Relaxed structures: Fm-3m Pt(100) on Fd-3m MgRh2O4(100)

5 cells of Pt(100) on 1 of MgRh2O4(100), with [031] along [011]; the film is strained by −3.1% and −3.1% in the plane and +4.5% along its normal. The learned potential PET-MAD placed the film on the substrate, for up to three pairs of terminations. DFT then relaxed up to 6 Å on each side of the interface, with the rest of the substrate held and the rest of the film rigid, and the same atoms of each slab alone.

The interface (Mg11O44Pt30Rh22), relaxed in r2SCAN+rVV10:
107
Lattice="6.029 0 0 0 6.029 0 0 0 50.4" pbc="T T F"
O 4.646 0.403 7.392
Rh 3.31 1.569 7.808
O 1.822 2.651 7.903
Mg 5.857 5.991 8.786
O 3.011 1.567 9.8
Rh 4.463 2.939 9.813
Rh 1.51 2.958 9.775
O 5.999 4.333 9.828
O 6.012 1.563 9.892
O 2.999 4.285 9.871
Mg 2.999 5.911 10.895
Rh 6.028 1.499 11.928
O 1.368 3.013 11.876
O 4.668 3.011 11.864
Rh 6.025 4.514 11.914
O 1.373 6.025 12.011
O 4.634 6.024 12.008
Mg 3.006 3.018 12.978
O 0 1.392 13.971
O 0 4.637 13.971
Rh 1.507 0 14.053
Rh 4.522 0 14.053
O 3.015 1.392 14.134
O 3.015 4.637 14.134
Mg 0 3.015 15.118
O 1.623 0 16.103
O 4.407 0 16.103
Rh 3.015 1.507 16.184
Rh 3.015 4.522 16.184
O 1.623 3.015 16.266
O 4.407 3.015 16.266
Mg 0 0 17.25
O 3.015 1.623 18.234
O 3.015 4.407 18.234
Rh 1.507 3.015 18.316
Rh 4.522 3.015 18.316
O 0 1.623 18.397
O 0 4.407 18.397
Mg 3.015 0 19.382
Rh 0 1.507 20.447
O 1.392 3.015 20.366
O 4.637 3.015 20.366
Rh 0 4.522 20.447
O 1.392 0 20.529
O 4.637 0 20.529
Mg 3.015 3.015 21.513
O 0 1.392 22.497
O 0 4.637 22.497
Rh 1.507 0 22.579
Rh 4.522 0 22.579
O 3.015 1.392 22.66
O 3.015 4.637 22.66
Mg 0 3.015 23.645
O 1.623 0 24.629
O 4.407 0 24.629
Rh 3.015 1.507 24.711
Rh 3.015 4.522 24.711
O 1.623 3.015 24.792
O 4.407 3.015 24.792
Mg 0.001 6.027 25.79
O 3.011 1.63 26.747
O 3.014 4.378 26.75
Rh 1.506 3.007 26.843
Rh 4.517 3.003 26.854
O 6.014 4.383 26.887
O 6.028 1.637 26.968
Mg 3.087 0.01 27.867
O 1.426 3.005 28.87
O 4.639 3.009 28.925
Rh 0.002 4.503 28.934
O 1.394 6.013 28.892
O 4.715 5.984 28.923
Rh 0.011 1.448 28.99
Mg 3.017 3.244 30.096
O 0.373 4.502 30.818
Rh 1.647 0.019 30.937
O 2.727 1.693 31.244
Pt 5.297 3.953 32.405
Pt 4.14 1.535 32.781
Pt 1.632 2.728 32.839
Pt 2.969 5.068 32.836
Pt 0.375 0.296 33.023
Pt 3.505 3.325 34.831
Pt 1.073 4.449 34.838
Pt 2.275 0.882 34.904
Pt 5.831 2.12 34.855
Pt 4.683 5.697 34.937
Pt 0.46 0.265 36.908
Pt 4.065 1.498 36.92
Pt 1.65 2.687 36.895
Pt 5.283 3.884 36.921
Pt 2.872 5.087 36.924
Pt 2.262 0.872 38.959
Pt 5.879 2.078 38.959
Pt 3.467 3.284 38.959
Pt 1.056 4.489 38.959
Pt 4.673 5.695 38.959
Pt 0.451 0.271 41.009
Pt 4.069 1.477 41.009
Pt 1.657 2.682 41.009
Pt 5.274 3.888 41.009
Pt 2.863 5.094 41.009
Pt 2.257 0.874 43.011
Pt 5.875 2.079 43.011
Pt 3.463 3.285 43.011
Pt 1.052 4.491 43.011
Pt 4.669 5.697 43.011

The strained slab of Fm-3m Pt(100) alone (Pt30), relaxed in r2SCAN+rVV10:
30
Lattice="6.029 0 0 0 6.029 0 0 0 24" pbc="T T F"
Pt 0.436 0.272 6.934
Pt 4.053 1.477 6.934
Pt 1.641 2.683 6.934
Pt 5.259 3.889 6.934
Pt 2.847 5.095 6.934
Pt 2.244 0.874 8.932
Pt 5.861 2.08 8.932
Pt 3.45 3.286 8.932
Pt 1.038 4.492 8.932
Pt 4.655 5.697 8.932
Pt 0.434 0.272 10.97
Pt 4.051 1.477 10.97
Pt 1.64 2.683 10.97
Pt 5.257 3.889 10.97
Pt 2.846 5.095 10.97
Pt 2.242 0.875 13.019
Pt 5.859 2.081 13.019
Pt 3.447 3.287 13.019
Pt 1.036 4.492 13.019
Pt 4.653 5.698 13.019
Pt 0.431 0.274 15.068
Pt 4.049 1.48 15.068
Pt 1.637 2.686 15.068
Pt 5.254 3.891 15.068
Pt 2.843 5.097 15.068
Pt 2.237 0.877 17.07
Pt 5.855 2.083 17.07
Pt 3.443 3.288 17.07
Pt 1.032 4.494 17.07
Pt 4.649 5.7 17.07

The interface (Mg11O44Pt30Rh22), relaxed in r2SCAN+rVV10:
107
Lattice="6.029 0 0 0 6.029 0 0 0 50.4" pbc="T T F"
O 1.213 0.339 7.471
O 4.456 1.802 8.138
Rh 2.657 1.122 8.183
Mg 5.794 0.157 8.755
Rh 1.586 2.942 9.933
Rh 4.557 2.853 9.885
O 3.095 4.239 9.874
O 0.013 4.351 9.883
O 0.091 1.558 10.088
O 3.018 1.564 10.077
Mg 2.998 5.821 11.003
O 1.377 3.05 11.97
O 4.663 3.058 11.954
Rh 0.003 4.541 12.003
O 1.392 0.005 12.145
O 4.65 0.009 12.127
Rh 0.015 1.52 12.072
Mg 3.034 3.009 13.096
O 0 1.392 14.096
O 0 4.637 14.096
Rh 1.507 0 14.178
Rh 4.522 0 14.178
O 3.015 1.392 14.259
O 3.015 4.637 14.259
Mg 0 3.015 15.244
O 1.623 0 16.228
O 4.407 0 16.228
Rh 3.015 1.507 16.309
Rh 3.015 4.522 16.309
O 1.623 3.015 16.391
O 4.407 3.015 16.391
Mg 0 0 17.375
O 3.015 1.623 18.36
Rh 1.507 3.015 18.441
Rh 4.522 3.015 18.441
O 3.015 4.407 18.36
O 0 1.623 18.522
O 0 4.407 18.522
Mg 3.015 0 19.507
O 1.392 3.015 20.491
O 4.637 3.015 20.491
Rh 0 1.507 20.573
Rh 0 4.522 20.573
O 1.392 0 20.654
O 4.637 0 20.654
Mg 3.015 3.015 21.638
O 0 1.392 22.623
O 0 4.637 22.623
Rh 1.507 0 22.704
Rh 4.522 0 22.704
O 3.015 1.392 22.786
O 3.015 4.637 22.786
Mg 0 3.015 23.77
O 1.623 0 24.754
O 4.407 0 24.754
Rh 3.015 1.507 24.836
Rh 3.015 4.522 24.836
O 1.623 3.015 24.917
O 4.407 3.015 24.917
Mg 6.025 0.003 25.916
O 3.021 1.637 26.88
O 3.023 4.396 26.881
Rh 1.516 3.018 26.968
Rh 4.533 3.015 26.975
O 0.007 4.379 27.036
O 0.013 1.653 27.052
Mg 3.1 0.005 28.017
O 4.765 0.007 28.968
O 1.401 3.031 28.983
O 4.697 3.006 29.02
O 1.353 6.021 29.009
Rh 0.023 1.467 29.09
Rh 0.019 4.551 29.087
Mg 3.04 3.1 30.066
O 3.163 4.886 30.805
O 2.732 1.445 30.965
Rh 1.493 5.931 30.96
Pt 5.745 0.49 32.726
Pt 0.865 4.105 32.732
Pt 3.487 5.178 32.727
Pt 2.127 1.788 32.809
Pt 4.619 2.823 32.893
Pt 3.997 1.012 34.814
Pt 0.408 2.244 34.831
Pt 5.196 4.672 34.849
Pt 1.592 5.859 34.812
Pt 2.783 3.456 34.851
Pt 5.809 0.427 36.872
Pt 2.187 1.631 36.871
Pt 4.604 2.828 36.868
Pt 0.981 4.048 36.87
Pt 3.395 5.251 36.868
Pt 3.993 1.027 38.913
Pt 0.376 2.233 38.913
Pt 2.787 3.439 38.913
Pt 5.199 4.645 38.913
Pt 1.581 5.851 38.913
Pt 5.8 0.423 40.962
Pt 2.183 1.628 40.962
Pt 4.594 2.834 40.962
Pt 0.977 4.04 40.962
Pt 3.389 5.246 40.962
Pt 3.989 1.026 42.964
Pt 0.372 2.231 42.964
Pt 2.783 3.437 42.964
Pt 5.195 4.643 42.964
Pt 1.577 5.849 42.964
